Relaxed structures: Im-3m V(100) on Pnnm Ti2Se(100)

11 cells of V(100) on 2 of Ti2Se(100), with [01-2] along [001]; the film is strained by +4.1% and −2.2% in the plane and −0.7% along its normal. The learned potential PET-MAD placed the film on the substrate, for up to three pairs of terminations. DFT then relaxed up to 6 Å on each side of the interface, with the rest of the substrate held and the rest of the film rigid, and the same atoms of each slab alone.

The interface (Se24Ti48V88), relaxed in r2SCAN+rVV10:
160
Lattice="-6.8621 0 0 -3.4311 -14.4875 0 0 0 35.84" pbc="T T F"
Se -5.147 -6.197 6.729
Se -1.716 -6.197 6.729
Se -6.864 -13.242 7.062
Se -3.433 -13.242 7.062
Se -8.581 -9.581 7.393
Se -5.15 -9.581 7.393
Ti -6.863 -4.576 7.684
Ti -3.431 -4.576 7.684
Ti -6.863 -7.704 8.071
Ti -3.432 -7.704 8.071
Ti -6.861 -1.081 8.431
Ti -3.43 -1.081 8.431
Ti -6.865 -11.031 8.666
Ti -3.434 -11.031 8.666
Se -5.146 -3.001 8.701
Se -1.715 -3.001 8.701
Ti -8.578 -13.417 8.821
Ti -5.147 -13.417 8.821
Ti -5.147 -5.747 9.372
Ti -1.716 -5.747 9.372
Ti -8.581 -8.888 9.998
Ti -5.15 -8.888 9.998
Se -8.58 -11.512 10.499
Se -5.149 -11.512 10.499
Ti -5.147 -1.169 10.645
Ti -1.716 -1.169 10.645
Ti -6.864 -3.498 10.684
Ti -3.433 -3.498 10.684
Ti -6.863 -13.44 11.06
Ti -3.432 -13.44 11.06
Ti -6.865 -6.965 11.349
Ti -3.434 -6.965 11.349
Se -5.148 -5.059 11.844
Se -1.717 -5.059 11.844
Ti -6.864 -10.215 11.895
Ti -3.433 -10.215 11.895
Se -6.852 -1.292 12.504
Se -3.425 -1.294 12.505
Se -8.588 -8.48 12.663
Se -5.155 -8.479 12.67
Se -6.86 -12.303 13.31
Se -3.432 -12.306 13.296
Ti -5.137 -3.014 13.329
Ti -1.706 -2.996 13.308
Ti -8.555 -14.211 13.733
Ti -5.129 -14.203 13.713
Ti -5.164 -6.173 14.239
Ti -1.727 -6.17 14.21
Ti -8.607 -10.702 14.433
Ti -5.164 -10.683 14.446
Ti -6.886 -8.354 14.554
Ti -3.445 -8.354 14.569
Se -6.888 -4.289 14.822
Se -3.398 -4.269 14.8
Ti -6.847 -1.627 15.11
Ti -3.359 -1.572 15.125
Ti -3.442 -12.876 15.749
Ti -6.769 -12.952 15.763
Se -6.923 -10.323 16.292
Se -3.493 -10.273 16.335
Ti -3.406 -6.232 16.637
Ti -5.101 -3.877 16.631
Ti -1.747 -3.555 16.739
Ti -5.175 -0.116 16.723
Ti -7.014 -6.13 16.759
Ti -8.638 -8.537 16.961
Ti -5.37 -8.42 17.038
Ti -1.354 -0.163 17.15
Ti -8.586 -11.751 17.633
Ti -5.173 -11.68 17.58
Se -6.572 -2.153 17.718
Se -3.403 -1.536 17.779
V -5.156 -6.412 18.75
V -2.485 -5.33 18.788
V -6.417 -13.58 18.93
V -6.91 -10.289 18.946
V -3.899 -9.592 18.873
V -7.761 -7.637 18.947
V -6.794 -4.416 18.899
V -3.435 -12.845 18.984
V -4.241 -3.407 19.126
V -1.553 -2.064 19.314
V -5.507 -0.43 19.274
V -3.262 -7.561 20.189
V -9.026 -10.216 20.266
V -5.946 -8.743 20.347
V -8.036 -12.737 20.423
V -5.146 -11.523 20.378
V -4.185 -14.256 20.544
V -7.396 -6.216 20.522
V -4.735 -5.078 20.602
V -2.064 -3.829 20.636
V -6.179 -2.447 20.576
V -3.468 -1.065 20.558
V -7.052 -10.795 21.831
V -4.123 -9.563 21.777
V -8.202 -8.252 21.82
V -6.016 -13.442 21.91
V -3.106 -12.179 21.896
V -5.372 -6.981 21.91
V -2.675 -5.726 21.973
V -6.797 -4.326 22.027
V -4.098 -3.006 22.022
V -1.311 -1.679 21.98
V -5.358 -0.351 21.993
V -9.044 -10.198 23.346
V -3.855 -14.116 23.405
V -7.885 -12.808 23.391
V -5.03 -11.492 23.352
V -6.231 -8.903 23.358
V -3.406 -7.627 23.369
V -7.503 -6.3 23.424
V -4.714 -4.983 23.447
V -1.958 -3.64 23.473
V -6.024 -2.313 23.455
V -3.249 -0.97 23.454
V -5.8 -13.492 24.861
V -2.993 -12.175 24.861
V -7.048 -10.858 24.861
V -4.241 -9.541 24.861
V -8.296 -8.224 24.861
V -5.489 -6.907 24.861
V -2.681 -5.59 24.861
V -6.736 -4.273 24.861
V -3.929 -2.956 24.861
V -1.122 -1.639 24.861
V -5.177 -0.322 24.861
V -3.774 -14.15 26.37
V -7.829 -12.833 26.37
V -5.022 -11.516 26.37
V -9.077 -10.199 26.37
V -6.27 -8.882 26.37
V -3.462 -7.565 26.37
V -7.517 -6.248 26.37
V -4.71 -4.931 26.37
V -1.903 -3.614 26.37
V -5.958 -2.297 26.37
V -3.151 -0.979 26.37
V -5.803 -13.493 27.863
V -2.996 -12.176 27.863
V -7.051 -10.859 27.863
V -4.244 -9.542 27.863
V -8.299 -8.225 27.863
V -5.492 -6.908 27.863
V -2.684 -5.591 27.863
V -6.739 -4.274 27.863
V -3.932 -2.957 27.863
V -1.125 -1.64 27.863
V -5.18 -0.323 27.863
V -3.779 -14.153 29.183
V -7.834 -12.836 29.183
V -5.027 -11.519 29.183
V -9.082 -10.201 29.183
V -6.274 -8.884 29.183
V -3.467 -7.567 29.183
V -7.522 -6.25 29.183
V -4.715 -4.933 29.183
V -1.908 -3.616 29.183
V -5.963 -2.299 29.183
V -3.155 -0.982 29.183

The strained slab of Im-3m V(100) alone (V88), relaxed in r2SCAN+rVV10:
88
Lattice="-6.8621 0 0 -3.4311 -14.4875 0 0 0 24" pbc="T T F"
V -5.849 -13.556 6.991
V -3.042 -12.239 6.991
V -7.097 -10.922 6.991
V -4.29 -9.605 6.991
V -8.345 -8.288 6.991
V -5.537 -6.971 6.991
V -2.73 -5.654 6.991
V -6.785 -4.337 6.991
V -3.978 -3.02 6.991
V -1.171 -1.703 6.991
V -5.226 -0.386 6.991
V -3.82 -14.214 8.271
V -7.875 -12.897 8.271
V -5.068 -11.58 8.271
V -9.123 -10.263 8.271
V -6.316 -8.946 8.271
V -3.509 -7.629 8.271
V -7.564 -6.312 8.271
V -4.756 -4.995 8.271
V -1.949 -3.678 8.271
V -6.004 -2.361 8.271
V -3.197 -1.044 8.271
V -5.847 -13.555 9.753
V -3.04 -12.238 9.753
V -7.094 -10.921 9.753
V -4.287 -9.604 9.753
V -8.342 -8.287 9.753
V -5.535 -6.97 9.753
V -2.728 -5.653 9.753
V -6.782 -4.336 9.753
V -3.975 -3.019 9.753
V -1.168 -1.702 9.753
V -5.223 -0.385 9.753
V -3.818 -14.213 11.266
V -7.873 -12.896 11.266
V -5.066 -11.579 11.266
V -9.121 -10.262 11.266
V -6.313 -8.945 11.266
V -3.506 -7.628 11.266
V -7.561 -6.311 11.266
V -4.754 -4.994 11.266
V -1.947 -3.677 11.266
V -6.002 -2.36 11.266
V -3.194 -1.043 11.266
V -5.845 -13.554 12.717
V -3.038 -12.237 12.717
V -7.093 -10.92 12.717
V -4.285 -9.603 12.717
V -8.34 -8.286 12.717
V -5.533 -6.969 12.717
V -2.726 -5.652 12.717
V -6.781 -4.335 12.717
V -3.973 -3.018 12.717
V -1.166 -1.701 12.717
V -5.221 -0.384 12.717
V -3.819 -14.212 14.226
V -7.874 -12.895 14.226
V -5.066 -11.578 14.226
V -9.121 -10.261 14.226
V -6.314 -8.944 14.226
V -3.507 -7.627 14.226
V -7.562 -6.31 14.226
V -4.754 -4.993 14.226
V -1.947 -3.676 14.226
V -6.002 -2.359 14.226
V -3.195 -1.042 14.226
V -5.848 -13.555 15.719
V -3.041 -12.238 15.719
V -7.096 -10.921 15.719
V -4.288 -9.604 15.719
V -8.343 -8.287 15.719
V -5.536 -6.97 15.719
V -2.729 -5.653 15.719
V -6.784 -4.336 15.719
V -3.977 -3.019 15.719
V -1.169 -1.702 15.719
V -5.224 -0.385 15.719
V -3.824 -14.215 17.039
V -7.878 -12.898 17.039
V -5.071 -11.581 17.039
V -9.126 -10.264 17.039
V -6.319 -8.947 17.039
V -3.512 -7.63 17.039
V -7.567 -6.313 17.039
V -4.759 -4.996 17.039
V -1.952 -3.679 17.039
V -6.007 -2.362 17.039
V -3.2 -1.045 17.039

The interface (Se24Ti48V88), relaxed in r2SCAN+rVV10:
160
Lattice="-6.8621 0 0 -3.4311 -14.4875 0 0 0 35.84" pbc="T T F"
Se -5.148 -6.169 6.589
Se -1.717 -6.169 6.589
Se -8.581 -9.556 7.25
Se -5.149 -9.556 7.25
Ti -6.863 -4.55 7.561
Ti -3.432 -4.55 7.561
Ti -6.863 -7.669 7.922
Ti -3.432 -7.669 7.922
Ti -6.865 -1.016 8.385
Ti -3.433 -1.016 8.385
Ti -8.579 -13.348 8.561
Ti -5.147 -13.348 8.561
Ti -6.864 -10.871 8.631
Ti -3.433 -10.871 8.631
Se -5.147 -2.98 8.583
Se -1.716 -2.98 8.583
Ti -5.147 -5.729 9.234
Ti -1.716 -5.729 9.234
Ti -8.581 -8.879 9.854
Ti -5.149 -8.879 9.854
Se -8.58 -11.514 10.37
Se -5.149 -11.514 10.37
Ti -6.863 -3.494 10.546
Ti -3.432 -3.494 10.546
Ti -5.147 -1.136 10.508
Ti -1.716 -1.136 10.508
Ti -6.862 -13.426 10.83
Ti -3.431 -13.426 10.83
Ti -6.865 -6.954 11.212
Ti -3.434 -6.954 11.212
Se -5.148 -5.055 11.703
Se -1.717 -5.055 11.703
Ti -6.863 -10.216 11.775
Ti -3.432 -10.216 11.775
Se -6.862 -1.244 12.37
Se -3.431 -1.244 12.37
Se -8.578 -8.488 12.486
Se -5.147 -8.488 12.486
Se -3.445 -12.309 13.129
Se -6.875 -12.31 13.159
Ti -5.137 -2.99 13.17
Ti -1.716 -2.995 13.182
Ti -8.578 -14.18 13.588
Ti -5.154 -14.182 13.596
Ti -5.152 -6.184 14.079
Ti -1.714 -6.184 14.087
Ti -8.598 -10.735 14.363
Ti -5.181 -10.745 14.373
Ti -6.866 -8.362 14.404
Ti -3.445 -8.363 14.401
Se -6.839 -4.306 14.647
Se -3.431 -4.315 14.673
Ti -6.828 -1.613 14.904
Ti -3.475 -1.64 14.937
Ti -3.428 -12.844 15.57
Ti -6.899 -12.847 15.651
Se -3.463 -10.274 16.24
Se -6.925 -10.224 16.263
Ti -6.868 -6.236 16.524
Ti -1.662 -3.836 16.545
Ti -5.128 -3.716 16.568
Ti -1.722 -0.278 16.579
Ti -3.495 -6.131 16.664
Ti -8.699 -8.371 16.767
Ti -5.172 -8.434 16.771
Ti -5.131 -0.262 16.825
Se -6.861 -2.019 17.412
Se -3.288 -2.138 17.524
Ti -8.562 -11.57 17.709
Ti -5.233 -11.409 17.735
Se -3.598 -13.306 18.044
Se -6.765 -13.551 18.227
V -1.592 -6.505 18.719
V -3.244 -9.705 18.811
V -5.658 -5.398 18.76
V -3.121 -4.401 18.839
V -7.088 -9.164 18.924
V -4.267 -7.48 18.946
V -7.325 -3.525 19.213
V -4.923 -2.101 19.316
V -1.21 -0.742 19.305
V -8.797 -13.825 19.71
V -6.743 -11.708 19.858
V -5.119 -9.846 20.424
V -4.107 -12.596 20.483
V -2.216 -8.45 20.532
V -6.376 -7.383 20.478
V -8.685 -11.125 20.59
V -3.627 -6.053 20.622
V -7.863 -5.062 20.697
V -5.124 -3.761 20.736
V -2.351 -2.434 20.654
V -6.682 -14.219 20.752
V -6.427 -1.117 20.937
V -7.115 -9.412 21.891
V -4.369 -8.028 22.002
V -8.837 -13.305 22.15
V -5.976 -11.965 22.131
V -3.295 -10.611 22.111
V -8.424 -6.795 22.12
V -4.251 -1.556 22.122
V -1.427 -0.176 22.143
V -5.704 -5.54 22.153
V -2.968 -4.187 22.16
V -7.126 -2.988 22.204
V -8.017 -11.331 23.536
V -5.187 -10.008 23.55
V -6.804 -13.989 23.597
V -3.976 -12.668 23.605
V -2.355 -8.732 23.551
V -6.409 -7.456 23.56
V -3.665 -6.139 23.594
V -7.726 -4.822 23.61
V -4.948 -3.482 23.629
V -2.176 -2.163 23.604
V -6.194 -0.821 23.648
V -8.798 -13.342 25.044
V -5.991 -12.025 25.044
V -3.183 -10.708 25.044
V -7.238 -9.391 25.044
V -4.431 -8.074 25.044
V -1.624 -6.757 25.044
V -5.679 -5.44 25.044
V -2.872 -4.123 25.044
V -6.927 -2.806 25.044
V -4.119 -1.489 25.044
V -1.312 -0.172 25.044
V -6.772 -14 26.552
V -3.965 -12.683 26.552
V -8.02 -11.366 26.552
V -5.212 -10.049 26.552
V -2.405 -8.732 26.552
V -6.46 -7.415 26.552
V -3.653 -6.098 26.552
V -7.708 -4.781 26.552
V -4.9 -3.464 26.552
V -2.093 -2.147 26.552
V -6.148 -0.83 26.552
V -8.801 -13.343 28.046
V -5.994 -12.026 28.046
V -3.187 -10.709 28.046
V -7.242 -9.392 28.046
V -4.434 -8.075 28.046
V -1.627 -6.758 28.046
V -5.682 -5.441 28.046
V -2.875 -4.124 28.046
V -6.93 -2.807 28.046
V -4.122 -1.49 28.046
V -1.315 -0.173 28.046
V -6.777 -14.003 29.366
V -3.969 -12.686 29.366
V -8.024 -11.369 29.366
V -5.217 -10.052 29.366
V -2.41 -8.735 29.366
V -6.465 -7.418 29.366
V -3.657 -6.101 29.366
V -7.712 -4.783 29.366
V -4.905 -3.466 29.366
V -2.098 -2.15 29.366
V -6.153 -0.832 29.366

The interface (Se24Ti48V88), relaxed in r2SCAN+rVV10:
160
Lattice="-6.8621 0 0 -3.4311 -14.4875 0 0 0 35.84" pbc="T T F"
Se -6.864 -12.342 6.76
Se -3.433 -12.342 6.76
Ti -5.148 -2.527 7.031
Ti -1.717 -2.527 7.031
Ti -8.58 -14.147 7.584
Ti -5.149 -14.147 7.584
Ti -5.15 -6.176 7.854
Ti -1.719 -6.176 7.854
Ti -8.58 -10.903 8.045
Ti -5.149 -10.903 8.045
Ti -6.866 -8.343 8.045
Ti -3.435 -8.343 8.045
Se -6.864 -4.185 8.027
Se -3.433 -4.185 8.027
Ti -6.864 -1.524 8.746
Ti -3.433 -1.524 8.746
Ti -6.862 -12.861 9.373
Ti -3.431 -12.861 9.373
Se -6.863 -10.221 9.81
Se -3.432 -10.221 9.81
Ti -6.863 -6.093 9.969
Ti -3.432 -6.093 9.969
Ti -5.147 -3.743 10.008
Ti -1.716 -3.743 10.008
Ti -8.577 -8.309 10.307
Ti -5.146 -8.309 10.307
Ti -5.149 -0.292 10.731
Ti -1.718 -0.292 10.731
Ti -8.577 -11.508 11.248
Ti -5.146 -11.508 11.248
Se -6.864 -2.195 11.203
Se -3.432 -2.195 11.203
Se -5.147 -6.006 11.861
Se -1.716 -6.006 11.861
Se -6.862 -13.243 11.969
Se -3.431 -13.243 11.969
Se -8.569 -9.411 12.628
Se -5.139 -9.412 12.582
Ti -6.858 -4.263 12.644
Ti -3.445 -4.266 12.646
Ti -3.422 -7.552 13.087
Ti -6.86 -7.545 13.094
Ti -3.479 -1.059 13.55
Ti -6.875 -1.049 13.561
Ti -6.851 -10.978 13.805
Ti -3.428 -10.987 13.797
Ti -8.594 -13.366 13.885
Ti -5.146 -13.358 13.88
Se -1.719 -2.963 14.062
Se -5.186 -2.932 14.126
Ti -5.164 -5.64 14.41
Ti -1.681 -5.619 14.472
Ti -5.114 -8.862 15.007
Ti -8.555 -8.859 15.128
Se -8.565 -11.475 15.683
Se -5.125 -11.429 15.7
Ti -3.42 -3.675 15.823
Ti -2.009 -1.115 15.884
Ti -6.936 -3.473 15.969
Ti -5.074 -1.064 16.111
Ti -6.814 -13.267 16.214
Ti -3.363 -6.875 16.215
Ti -3.503 -13.314 16.251
Ti -6.856 -6.949 16.257
Se -5.24 -5.12 16.942
Ti -3.333 -10.265 17.181
Ti -6.855 -10.23 17.181
Se -1.723 -5.101 17.195
Se -4.984 -8.377 17.399
Se -0.293 -1.189 17.63
Se -8.475 -8.239 17.735
Se -3.545 -2.22 17.837
V -2.497 -0.043 18.596
V -7.673 -12.468 18.775
V -4.972 -11.637 18.787
V -3.222 -13.573 18.894
V -1.426 -3.123 18.878
V -6.741 -5.519 18.955
V -3.969 -4.638 18.98
V -3.533 -7.303 19.129
V -5.471 -1.827 19.216
V -6.291 -8.316 19.34
V -8.8 -10.012 19.368
V -0.72 -1.16 20.332
V -8.17 -14.351 20.399
V -5.5 -13.068 20.438
V -6.784 -10.522 20.432
V -2.234 -5.159 20.412
V -6.29 -3.806 20.447
V -3.404 -2.503 20.42
V -9.641 -11.851 20.523
V -4.102 -9.245 20.498
V -8.165 -7.735 20.525
V -5.156 -6.446 20.61
V -3.396 -13.745 21.873
V -7.555 -12.458 21.921
V -4.788 -11.107 21.926
V -7.205 -5.768 21.888
V -4.281 -4.465 21.938
V -1.53 -3.118 21.869
V -5.559 -1.864 21.867
V -2.742 -0.541 21.852
V -8.829 -9.834 22
V -6.033 -8.475 21.997
V -3.136 -7.159 21.95
V -8.25 -14.386 23.396
V -5.47 -13.086 23.38
V -9.547 -11.783 23.432
V -6.744 -10.465 23.419
V -3.947 -9.127 23.431
V -7.99 -7.798 23.434
V -5.154 -6.436 23.439
V -2.345 -5.14 23.386
V -6.392 -3.826 23.392
V -3.552 -2.511 23.37
V -0.762 -1.202 23.361
V -3.432 -13.726 24.858
V -7.487 -12.409 24.858
V -4.68 -11.092 24.858
V -8.735 -9.775 24.858
V -5.927 -8.458 24.858
V -3.12 -7.141 24.858
V -7.175 -5.824 24.858
V -4.368 -4.507 24.858
V -1.56 -3.19 24.858
V -5.615 -1.873 24.858
V -2.808 -0.556 24.858
V -8.268 -14.384 26.366
V -5.461 -13.067 26.366
V -9.516 -11.75 26.366
V -6.708 -10.433 26.366
V -3.901 -9.116 26.366
V -7.956 -7.799 26.366
V -5.149 -6.482 26.366
V -2.341 -5.165 26.366
V -6.396 -3.848 26.366
V -3.589 -2.531 26.366
V -0.782 -1.214 26.366
V -3.435 -13.727 27.86
V -7.49 -12.41 27.86
V -4.683 -11.093 27.86
V -8.738 -9.776 27.86
V -5.93 -8.459 27.86
V -3.123 -7.142 27.86
V -7.178 -5.825 27.86
V -4.371 -4.508 27.86
V -1.563 -3.191 27.86
V -5.618 -1.874 27.86
V -2.811 -0.557 27.86
V -8.273 -14.387 29.179
V -5.465 -13.07 29.179
V -9.52 -11.753 29.179
V -6.713 -10.436 29.179
V -3.906 -9.119 29.179
V -7.961 -7.802 29.179
V -5.154 -6.485 29.179
V -2.346 -5.167 29.179
V -6.401 -3.85 29.179
V -3.594 -2.533 29.179
V -0.787 -1.216 29.179
